Relaxed structures from a DFT study of these cases:
- trimethoxy(propyl)silane adsorbed on bare Pt(111)
- the reaction Si(nPr)(OMe)3 → Si(nPr)(OMe)2* + OMe* (Si(nPr)(OMe)3 = trimethoxy(propyl)silane) on bare Pt(111)
- the reaction Si(nPr)(OMe)3 → C6H15O3Si* + H* (by C-H scission; Si(nPr)(OMe)3 = trimethoxy(propyl)silane) on bare Pt(111)

They can include metastable forms and reference structures, such as a clean host or a free molecule. Learned potentials proposed many of the starting structures, and made any amorphous part.

A slab (C6H16O3Pt64Si), relaxed in r2SCAN+rVV10 with the first 32 atoms held:
90
Lattice="11.1024 0 0 -5.5512 9.615 0 0 0 30" pbc="T T F"
Pt 0 1.602 6
Pt 2.776 1.602 6
Pt 5.551 1.602 6
Pt 8.327 1.602 6
Pt -1.388 4.006 6
Pt 1.388 4.006 6
Pt 4.163 4.006 6
Pt 6.939 4.006 6
Pt -2.776 6.41 6
Pt 0 6.41 6
Pt 2.776 6.41 6
Pt 5.551 6.41 6
Pt -4.163 8.814 6
Pt -1.388 8.814 6
Pt 1.388 8.814 6
Pt 4.163 8.814 6
Pt 1.388 0.801 8.266
Pt 4.163 0.801 8.266
Pt 6.939 0.801 8.266
Pt 9.715 0.801 8.266
Pt 0 3.205 8.266
Pt 2.776 3.205 8.266
Pt 5.551 3.205 8.266
Pt 8.327 3.205 8.266
Pt -1.388 5.609 8.266
Pt 1.388 5.609 8.266
Pt 4.163 5.609 8.266
Pt 6.939 5.609 8.266
Pt -2.776 8.012 8.266
Pt 0 8.012 8.266
Pt 2.776 8.012 8.266
Pt 5.551 8.012 8.266
Pt 11.1 0.002 10.499
Pt -1.384 2.4 10.507
Pt 1.385 2.399 10.509
Pt 4.157 2.404 10.504
Pt 6.941 2.405 10.502
Pt -0.001 4.801 10.502
Pt 2.769 4.803 10.507
Pt 5.55 4.803 10.51
Pt 8.33 4.799 10.504
Pt -1.39 7.212 10.52
Pt 1.388 7.215 10.526
Pt 4.163 7.205 10.511
Pt 6.935 7.206 10.508
Pt -2.768 9.609 10.521
Pt -0.003 9.608 10.52
Pt 2.766 9.61 10.517
Pt -0.004 1.596 12.8
Pt 2.762 1.61 12.793
Pt 5.551 1.623 12.768
Pt 8.333 1.613 12.782
Pt -1.39 3.996 12.799
Pt 1.384 3.995 12.801
Pt 4.16 4.007 12.797
Pt 6.936 4.003 12.8
Pt -2.793 6.381 12.782
Pt -0.001 6.369 12.785
Pt 2.782 6.388 12.798
Pt 5.547 6.398 12.803
Pt -4.186 8.805 12.781
Pt -1.404 8.798 12.815
Pt 1.393 8.797 12.817
Pt 4.174 8.802 12.781
O -1.315 8.677 15.185
O 1.283 8.928 15.248
H 5.746 2.081 15.33
H 3.265 1.725 15.378
H 4.173 4.05 15.441
H 8.383 0.683 15.512
H -2.8 7.288 15.496
H 3.291 8.58 15.482
H -3.346 8.982 15.461
C -2.559 8.307 15.807
C 2.545 9.293 15.837
Si -0.095 9.396 16.044
C 5.259 1.61 16.201
C 3.802 2.087 16.269
C 3.69 3.603 16.32
H 2.647 3.927 16.316
H -2.466 8.361 16.894
H 2.478 9.253 16.928
H 3.299 1.643 17.136
H 5.818 1.954 17.08
H -0.525 6.742 17.119
H 4.181 4.008 17.209
H 1.186 7.076 17.443
O -0.064 8.74 17.537
C 0.163 7.342 17.722
H 0.007 7.115 18.775

A slab (C6H16O3Pt64Si), relaxed in r2SCAN+rVV10 with the first 32 atoms held:
90
Lattice="11.1024 0 0 -5.5512 9.615 0 0 0 30" pbc="T T F"
Pt 0 1.602 6
Pt 2.776 1.602 6
Pt 5.551 1.602 6
Pt 8.327 1.602 6
Pt -1.388 4.006 6
Pt 1.388 4.006 6
Pt 4.163 4.006 6
Pt 6.939 4.006 6
Pt -2.776 6.41 6
Pt 0 6.41 6
Pt 2.776 6.41 6
Pt 5.551 6.41 6
Pt -4.163 8.814 6
Pt -1.388 8.814 6
Pt 1.388 8.814 6
Pt 4.163 8.814 6
Pt 1.388 0.801 8.266
Pt 4.163 0.801 8.266
Pt 6.939 0.801 8.266
Pt 9.715 0.801 8.266
Pt 0 3.205 8.266
Pt 2.776 3.205 8.266
Pt 5.551 3.205 8.266
Pt 8.327 3.205 8.266
Pt -1.388 5.609 8.266
Pt 1.388 5.609 8.266
Pt 4.163 5.609 8.266
Pt 6.939 5.609 8.266
Pt -2.776 8.012 8.266
Pt 0 8.012 8.266
Pt 2.776 8.012 8.266
Pt 5.551 8.012 8.266
Pt 0.006 -0.001 10.507
Pt 2.773 0.001 10.499
Pt 5.554 0.006 10.508
Pt 8.336 0.001 10.503
Pt -1.387 2.402 10.502
Pt 1.388 2.414 10.517
Pt 4.168 2.407 10.511
Pt 6.943 2.407 10.51
Pt -2.779 4.813 10.505
Pt 0.005 4.814 10.521
Pt 2.773 4.806 10.526
Pt 5.552 4.816 10.507
Pt -4.16 7.216 10.509
Pt -1.378 7.208 10.522
Pt 1.388 7.213 10.52
Pt 4.17 7.216 10.503
Pt -0.004 1.593 12.782
Pt 2.792 1.6 12.782
Pt 5.561 1.613 12.803
Pt 8.329 1.607 12.8
Pt -1.404 3.996 12.769
Pt 1.407 4.01 12.817
Pt 4.188 4.011 12.798
Pt 6.938 4.01 12.797
Pt -2.787 6.418 12.794
Pt 0.008 6.432 12.815
Pt 2.813 6.432 12.784
Pt 5.561 6.419 12.801
Pt -4.158 8.821 12.8
Pt -1.39 8.839 12.78
Pt 1.406 8.844 12.783
Pt 4.174 8.822 12.799
O 1.232 4.039 15.248
O 0.147 6.413 15.179
H -1.704 3.595 15.336
H 6.91 3.964 15.439
H -2.64 5.92 15.377
H -1.139 8.017 15.435
H 0.838 2.011 15.527
H 2.552 2.484 15.474
H 0.6 8.392 15.516
C 1.563 2.769 15.839
C -0.169 7.671 15.803
Si 0.139 4.999 16.043
C -1.541 4.254 16.206
C 7.049 4.609 16.317
C -2.686 5.275 16.27
H 6.244 5.348 16.305
H 1.578 2.854 16.93
H -0.198 7.556 16.889
H -1.559 3.601 17.086
H 2.783 5.227 17.146
H -2.558 5.934 17.136
H 6.94 3.985 17.208
H 2.119 6.856 17.375
O 0.731 5.305 17.532
C 2.053 5.816 17.709
H 2.293 5.766 18.771

A slab (C6H16O3Pt64Si), relaxed in r2SCAN+rVV10 with the first 32 atoms held:
90
Lattice="11.1024 0 0 -5.5512 9.615 0 0 0 30" pbc="T T F"
Pt 0 1.602 6
Pt 2.776 1.602 6
Pt 5.551 1.602 6
Pt 8.327 1.602 6
Pt -1.388 4.006 6
Pt 1.388 4.006 6
Pt 4.163 4.006 6
Pt 6.939 4.006 6
Pt -2.776 6.41 6
Pt 0 6.41 6
Pt 2.776 6.41 6
Pt 5.551 6.41 6
Pt -4.163 8.814 6
Pt -1.388 8.814 6
Pt 1.388 8.814 6
Pt 4.163 8.814 6
Pt 1.388 0.801 8.266
Pt 4.163 0.801 8.266
Pt 6.939 0.801 8.266
Pt 9.715 0.801 8.266
Pt 0 3.205 8.266
Pt 2.776 3.205 8.266
Pt 5.551 3.205 8.266
Pt 8.327 3.205 8.266
Pt -1.388 5.609 8.266
Pt 1.388 5.609 8.266
Pt 4.163 5.609 8.266
Pt 6.939 5.609 8.266
Pt -2.776 8.012 8.266
Pt 0 8.012 8.266
Pt 2.776 8.012 8.266
Pt 5.551 8.012 8.266
Pt 0.003 0.005 10.503
Pt 2.777 0.008 10.502
Pt 8.319 0 10.524
Pt 1.389 2.408 10.508
Pt 4.162 2.407 10.503
Pt 6.944 2.404 10.515
Pt 9.712 2.401 10.514
Pt -2.772 4.809 10.509
Pt 0.004 4.805 10.503
Pt 2.773 4.809 10.507
Pt 5.549 4.806 10.504
Pt -4.162 7.214 10.509
Pt -1.388 7.212 10.508
Pt 1.391 7.222 10.524
Pt 4.165 7.209 10.506
Pt 0.006 9.613 10.52
Pt 0.016 1.612 12.791
Pt 2.777 1.611 12.797
Pt 5.536 1.621 12.781
Pt 8.342 1.62 12.809
Pt -1.382 4.014 12.795
Pt 1.392 4.008 12.798
Pt 4.165 4.01 12.797
Pt 6.94 4.022 12.785
Pt -2.774 6.413 12.797
Pt -0.008 6.397 12.778
Pt 2.782 6.398 12.791
Pt 5.561 6.41 12.79
Pt -4.154 8.82 12.792
Pt -1.407 8.818 12.782
Pt 1.378 8.817 12.836
Pt 4.187 8.815 12.769
H 4.565 8.852 15.059
H 5.761 6.577 15.316
O 1.253 8.85 15.27
H 3.266 6.76 15.427
O 8.205 1.5 15.539
H 6.291 2.339 15.507
H 7.659 3.473 15.493
H 0.538 6.918 15.483
H -0.688 8.207 15.477
C 0.306 7.928 15.833
C 7.288 2.537 15.915
C 4.067 8.669 16.031
Si 2.469 9.588 16.113
C 3.892 7.161 16.24
C 5.216 6.411 16.257
H 5.066 5.333 16.36
H 4.756 9.089 16.776
H 0.342 7.975 16.921
H 7.227 2.619 17.003
H 5.859 6.755 17.072
H 3.344 6.968 17.171
O 7.449 0.021 17.648
H 8.771 1.392 18.505
C 8.247 0.459 18.737
H 3.437 9.316 19.007
H 7.592 0.631 19.59

A slab (C6H16O3Pt64Si), relaxed in r2SCAN+rVV10 with the first 32 atoms held:
90
Lattice="11.1024 0 0 -5.5512 9.615 0 0 0 30" pbc="T T F"
Pt 0 1.602 6
Pt 2.776 1.602 6
Pt 5.551 1.602 6
Pt 8.327 1.602 6
Pt -1.388 4.006 6
Pt 1.388 4.006 6
Pt 4.163 4.006 6
Pt 6.939 4.006 6
Pt -2.776 6.41 6
Pt 0 6.41 6
Pt 2.776 6.41 6
Pt 5.551 6.41 6
Pt -4.163 8.814 6
Pt -1.388 8.814 6
Pt 1.388 8.814 6
Pt 4.163 8.814 6
Pt 1.388 0.801 8.266
Pt 4.163 0.801 8.266
Pt 6.939 0.801 8.266
Pt 9.715 0.801 8.266
Pt 0 3.205 8.266
Pt 2.776 3.205 8.266
Pt 5.551 3.205 8.266
Pt 8.327 3.205 8.266
Pt -1.388 5.609 8.266
Pt 1.388 5.609 8.266
Pt 4.163 5.609 8.266
Pt 6.939 5.609 8.266
Pt -2.776 8.012 8.266
Pt 0 8.012 8.266
Pt 2.776 8.012 8.266
Pt 5.551 8.012 8.266
Pt 0.007 0 10.507
Pt 8.328 0.004 10.508
Pt -1.384 2.405 10.512
Pt 1.387 2.4 10.506
Pt 4.16 2.413 10.518
Pt 6.944 2.403 10.508
Pt -2.772 4.813 10.507
Pt -0.004 4.808 10.507
Pt 2.777 4.809 10.522
Pt 5.55 4.803 10.52
Pt -4.157 7.215 10.5
Pt -1.386 7.215 10.508
Pt 1.394 7.204 10.519
Pt 4.159 7.212 10.52
Pt -2.771 9.614 10.507
Pt -0.005 9.612 10.497
Pt -0.001 1.601 12.804
Pt 2.764 1.587 12.788
Pt 5.565 1.59 12.774
Pt 8.335 1.607 12.802
Pt -1.389 4.005 12.804
Pt 1.361 3.99 12.78
Pt 4.173 3.999 12.809
Pt 6.964 4.004 12.791
Pt -2.768 6.412 12.799
Pt -0.018 6.406 12.79
Pt 2.775 6.42 12.809
Pt 5.582 6.427 12.772
Pt -4.158 8.818 12.799
Pt -1.388 8.813 12.8
Pt 1.383 8.83 12.774
Pt 4.175 8.836 12.79
O 4.089 4.053 15.188
O 2.805 6.343 15.187
H 4.183 2.003 15.407
H 1.203 7.627 15.355
H 6.353 5.788 15.525
H 5.495 7.309 15.483
H 5.737 2.861 15.575
H 2.799 8.367 15.641
C 4.672 2.891 15.813
C 2.183 7.482 15.814
H 0.674 4.662 16.038
H 1.525 3.106 16.065
H -3.249 7.655 16.129
Si 3.531 5.245 16.192
C 5.97 6.593 16.167
C 1.251 3.977 16.668
H 4.526 2.925 16.897
C -3.964 7.274 16.863
H 2.058 7.307 16.887
C 4.916 6.023 17.13
O 2.416 4.623 17.199
H 0.638 3.656 17.509
H -3.437 6.576 17.519
H -4.306 8.114 17.472
H 5.371 5.287 17.802
H 4.524 6.815 17.779

A slab (C6H16O3Pt64Si), relaxed in r2SCAN+rVV10 with the first 32 atoms held:
90
Lattice="11.1024 0 0 -5.5512 9.615 0 0 0 30" pbc="T T F"
Pt 0 1.602 6
Pt 2.776 1.602 6
Pt 5.551 1.602 6
Pt 8.327 1.602 6
Pt -1.388 4.006 6
Pt 1.388 4.006 6
Pt 4.163 4.006 6
Pt 6.939 4.006 6
Pt -2.776 6.41 6
Pt 0 6.41 6
Pt 2.776 6.41 6
Pt 5.551 6.41 6
Pt -4.163 8.814 6
Pt -1.388 8.814 6
Pt 1.388 8.814 6
Pt 4.163 8.814 6
Pt 1.388 0.801 8.266
Pt 4.163 0.801 8.266
Pt 6.939 0.801 8.266
Pt 9.715 0.801 8.266
Pt 0 3.205 8.266
Pt 2.776 3.205 8.266
Pt 5.551 3.205 8.266
Pt 8.327 3.205 8.266
Pt -1.388 5.609 8.266
Pt 1.388 5.609 8.266
Pt 4.163 5.609 8.266
Pt 6.939 5.609 8.266
Pt -2.776 8.012 8.266
Pt 0 8.012 8.266
Pt 2.776 8.012 8.266
Pt 5.551 8.012 8.266
Pt 0.004 0 10.506
Pt 5.551 0.002 10.508
Pt -1.384 2.399 10.505
Pt 1.389 2.4 10.507
Pt 4.164 2.399 10.51
Pt 6.941 2.4 10.51
Pt 0.002 4.815 10.527
Pt 2.779 4.803 10.511
Pt 5.553 4.805 10.51
Pt 8.326 4.803 10.506
Pt -4.162 7.215 10.5
Pt -1.377 7.209 10.52
Pt 1.38 7.206 10.525
Pt 4.164 7.212 10.501
Pt -2.773 9.613 10.506
Pt 2.777 9.613 10.504
Pt 0.004 1.598 12.798
Pt 2.781 1.598 12.799
Pt 5.554 1.602 12.8
Pt 8.33 1.601 12.796
Pt -1.392 3.986 12.782
Pt 1.395 3.984 12.79
Pt 4.175 3.991 12.797
Pt 6.942 3.996 12.795
Pt -2.787 6.409 12.766
Pt 0.006 6.405 12.848
Pt 2.799 6.4 12.774
Pt 5.562 6.405 12.786
Pt -4.159 8.817 12.792
Pt -1.387 8.826 12.79
Pt 1.393 8.831 12.784
Pt 4.171 8.822 12.782
H 2.856 6.179 14.953
O -0.18 6.38 15.314
H -2.218 6.712 15.251
H 2.51 7.867 15.346
H 5.373 6.516 15.379
H 0.708 3.622 15.478
H -1.738 5.009 15.484
H 5.048 8.22 15.701
C -1.511 6.043 15.754
C 2.61 6.87 15.795
H 2.407 3.747 15.993
C 5.1 7.231 16.169
C 1.372 3.705 16.352
Si 0.992 6.332 16.504
H -0.383 8.842 16.649
H -1.599 6.173 16.836
C 3.767 6.849 16.799
H 5.909 7.241 16.902
H 1.248 2.813 16.966
O 1.049 4.84 17.147
H 3.842 5.856 17.253
H 1.22 9.209 17.325
C 0.281 8.678 17.506
H 3.537 7.54 17.618
O 0.513 7.29 17.729
H -0.187 9.087 18.4

A slab (C6H16O3Pt64Si), relaxed in r2SCAN+rVV10 with the first 32 atoms held:
90
Lattice="11.1024 0 0 -5.5512 9.615 0 0 0 30" pbc="T T F"
Pt 0 1.602 6
Pt 2.776 1.602 6
Pt 5.551 1.602 6
Pt 8.327 1.602 6
Pt -1.388 4.006 6
Pt 1.388 4.006 6
Pt 4.163 4.006 6
Pt 6.939 4.006 6
Pt -2.776 6.41 6
Pt 0 6.41 6
Pt 2.776 6.41 6
Pt 5.551 6.41 6
Pt -4.163 8.814 6
Pt -1.388 8.814 6
Pt 1.388 8.814 6
Pt 4.163 8.814 6
Pt 1.388 0.801 8.266
Pt 4.163 0.801 8.266
Pt 6.939 0.801 8.266
Pt 9.715 0.801 8.266
Pt 0 3.205 8.266
Pt 2.776 3.205 8.266
Pt 5.551 3.205 8.266
Pt 8.327 3.205 8.266
Pt -1.388 5.609 8.266
Pt 1.388 5.609 8.266
Pt 4.163 5.609 8.266
Pt 6.939 5.609 8.266
Pt -2.776 8.012 8.266
Pt 0 8.012 8.266
Pt 2.776 8.012 8.266
Pt 5.551 8.012 8.266
Pt 5.538 0.016 10.517
Pt 11.09 0.005 10.504
Pt 1.371 2.411 10.505
Pt 4.158 2.408 10.533
Pt 6.922 2.418 10.518
Pt 9.701 2.41 10.5
Pt -0.027 4.811 10.505
Pt 2.773 4.797 10.523
Pt 8.282 4.791 10.543
Pt -1.409 7.202 10.497
Pt 1.365 7.206 10.489
Pt 4.161 7.199 10.546
Pt 6.916 7.203 10.534
Pt -2.781 9.612 10.493
Pt 2.756 9.614 10.496
Pt 5.536 4.816 10.565
Pt 5.53 1.517 12.796
Pt -0.04 1.617 12.8
Pt 2.709 1.589 12.78
Pt 8.323 1.592 12.776
Pt -1.422 4.011 12.803
Pt 1.317 4.008 12.801
Pt 4.044 4.045 12.809
Pt -2.773 6.407 12.79
Pt -0.041 6.408 12.809
Pt 2.696 6.439 12.788
Pt -1.429 8.789 12.794
Pt 1.369 8.78 12.793
Pt 4.119 8.847 12.786
Pt -4.175 8.85 12.778
Pt 6.898 3.995 12.912
Pt 5.535 6.493 12.888
O 5.63 6.476 14.878
O 5.868 1.809 15.013
Si 6.029 3.504 14.961
O 4.401 3.914 15.059
H -4.509 8.287 15.252
H 8.489 1.86 15.449
H 4.815 8.332 15.363
H -2.217 4.332 15.531
C 5.701 7.698 15.543
H 3.53 5.703 15.615
H 5.11 0.058 15.743
H 3.948 1.41 15.718
C 4.985 1.127 15.914
C 3.631 4.682 15.984
H 2.651 4.209 16.063
H -1.141 2.227 16.335
C 8.876 2.344 16.354
C 8.484 3.814 16.412
C 6.968 4.048 16.482
H 6.753 5.113 16.602
H 5.768 7.484 16.62
H 5.259 1.375 16.943
H 4.128 4.692 16.957
H 8.484 1.794 17.215
H -2.151 4.283 17.284
H 6.544 3.526 17.351

A slab (C6H16O3Pt64Si), relaxed in r2SCAN+rVV10 with the first 32 atoms held:
90
Lattice="11.1024 0 0 -5.5512 9.615 0 0 0 30" pbc="T T F"
Pt 0 1.602 6
Pt 2.776 1.602 6
Pt 5.551 1.602 6
Pt 8.327 1.602 6
Pt -1.388 4.006 6
Pt 1.388 4.006 6
Pt 4.163 4.006 6
Pt 6.939 4.006 6
Pt -2.776 6.41 6
Pt 0 6.41 6
Pt 2.776 6.41 6
Pt 5.551 6.41 6
Pt -4.163 8.814 6
Pt -1.388 8.814 6
Pt 1.388 8.814 6
Pt 4.163 8.814 6
Pt 1.388 0.801 8.266
Pt 4.163 0.801 8.266
Pt 6.939 0.801 8.266
Pt 9.715 0.801 8.266
Pt 0 3.205 8.266
Pt 2.776 3.205 8.266
Pt 5.551 3.205 8.266
Pt 8.327 3.205 8.266
Pt -1.388 5.609 8.266
Pt 1.388 5.609 8.266
Pt 4.163 5.609 8.266
Pt 6.939 5.609 8.266
Pt -2.776 8.012 8.266
Pt 0 8.012 8.266
Pt 2.776 8.012 8.266
Pt 5.551 8.012 8.266
Pt 2.771 0 10.511
Pt 1.385 2.397 10.497
Pt 4.163 2.4 10.494
Pt 6.949 2.39 10.51
Pt 9.706 2.395 10.517
Pt -2.774 4.819 10.513
Pt 0.005 4.8 10.496
Pt 2.777 4.808 10.5
Pt 5.544 4.806 10.491
Pt -4.16 7.212 10.522
Pt -1.392 7.211 10.521
Pt 1.387 7.218 10.509
Pt 4.161 7.234 10.538
Pt 0 9.601 10.52
Pt 5.544 9.599 10.549
Pt 2.787 9.607 10.562
Pt 0.026 1.614 12.784
Pt 2.778 1.626 12.792
Pt 5.529 1.608 12.778
Pt 8.335 1.613 12.82
Pt -1.376 4.01 12.788
Pt 1.387 3.996 12.795
Pt 4.161 3.993 12.794
Pt 6.932 4.01 12.77
Pt -2.773 6.36 12.845
Pt 0.008 6.375 12.784
Pt 2.767 6.372 12.775
Pt 5.538 6.377 12.769
Pt -4.18 8.839 12.825
Pt -1.371 8.828 12.823
Pt 1.369 8.787 12.818
Pt 4.177 8.796 12.974
H -2.786 7.987 13.698
H 5.293 6.838 15.007
C 4.306 8.756 15.06
O 8.317 1.565 15.191
O 1.467 8.764 15.297
H 5.196 9.361 15.284
H 6.414 2.383 15.431
H 7.78 3.521 15.478
H 3.6 6.741 15.458
C 4.506 7.341 15.606
H -0.263 7.768 15.732
H -0.422 9.537 15.671
Si 2.81 9.603 15.725
C 7.437 2.534 15.79
C 0.217 8.711 15.996
H 7.47 2.446 16.877
C 4.945 7.29 17.069
H 0.392 8.763 17.071
H 5.835 7.905 17.229
H 5.192 6.265 17.35
O 8.286 0.076 17.36
H 9.643 1.659 17.564
H 4.156 7.641 17.735
C 9.214 0.827 18.133
H 10.028 0.184 18.475
H 8.691 1.227 19.003
